Relaxed crystal structures

Ce3Ni2Si2N3 (I4/mmm), relaxed in r2SCAN:
{"group": "I4/mmm", "cell": {"a": 3.716, "c": 21.628}, "sites": [["Ce", "2a", 0, 0, 0], ["Ce", "4e", 0, 0, 0.3822], ["Ni", "4d", 0, 0.5, 0.25], ["Si", "4e", 0, 0, 0.1917], ["N", "2b", 0, 0, 0.5], ["N", "4e", 0, 0, 0.1098]]}

Ce3Ni2B2N3 (I4/mmm), relaxed in r2SCAN:
{"group": "I4/mmm", "cell": {"a": 3.577, "c": 20.243}, "sites": [["Ce", "2a", 0, 0, 0], ["Ce", "4e", 0, 0, 0.3724], ["Ni", "4d", 0, 0.5, 0.25], ["B", "4e", 0, 0, 0.1923], ["N", "2b", 0, 0, 0.5], ["N", "4e", 0, 0, 0.1198]]}

Ce3Ta2N6 (I4/mmm), relaxed in r2SCAN:
{"group": "I4/mmm", "cell": {"a": 4.031, "c": 19.821}, "sites": [["Ce", "2a", 0, 0, 0], ["Ce", "4e", 0, 0, 0.1819], ["Ta", "4e", 0, 0, 0.3996], ["N", "8g", 0, 0.5, 0.0834], ["N", "4e", 0, 0, 0.3011]]}

CeCo2B2N (I4/mmm), relaxed in r2SCAN:
{"group": "I4/mmm", "cell": {"a": 3.585, "c": 9.881}, "sites": [["Ce", "2a", 0, 0, 0], ["Co", "4d", 0, 0.5, 0.25], ["B", "4e", 0, 0, 0.3498], ["N", "2b", 0, 0, 0.5]]}

CeCo2B2N (I4/mmm), relaxed in PBE:
{"group": "I4/mmm", "cell": {"a": 3.596, "c": 9.919}, "sites": [["Ce", "2a", 0, 0, 0], ["Co", "4d", 0, 0.5, 0.25], ["B", "4e", 0, 0, 0.3509], ["N", "2b", 0, 0, 0.5]]}

Ce3B12N2 (I4/mmm), relaxed in r2SCAN:
{"group": "I4/mmm", "cell": {"a": 4.089, "c": 22.351}, "sites": [["Ce", "2a", 0, 0, 0], ["Ce", "4e", 0, 0, 0.1872], ["B", "4e", 0, 0, 0.463], ["B", "16n", 0, 0.3007, 0.4078], ["B", "4e", 0, 0, 0.3511], ["N", "4e", 0, 0, 0.2875]]}

CeHf3N4 (I4/mmm), relaxed in r2SCAN:
{"group": "I4/mmm", "cell": {"a": 4.664, "c": 9.295}, "sites": [["Ce", "2a", 0, 0, 0], ["Hf", "2b", 0, 0, 0.5], ["Hf", "4d", 0, 0.5, 0.25], ["N", "4c", 0, 0.5, 0], ["N", "4e", 0, 0, 0.2596]]}

CeNi2B2N (I4/mmm), relaxed in r2SCAN:
{"group": "I4/mmm", "cell": {"a": 3.545, "c": 10.346}, "sites": [["Ce", "2a", 0, 0, 0], ["Ni", "4d", 0, 0.5, 0.25], ["B", "4e", 0, 0, 0.3598], ["N", "2b", 0, 0, 0.5]]}

CeBeB5 (I4/mmm), relaxed in r2SCAN:
{"group": "I4/mmm", "cell": {"a": 5.867, "c": 8.791}, "sites": [["Ce", "4d", 0, 0.5, 0.25], ["B", "8h", 0.1495, 0.1495, 0], ["B", "8h", 0.3482, 0.3482, 0], ["B", "4e", 0, 0, 0.14], ["Be", "4e", 0, 0, 0.3437]]}
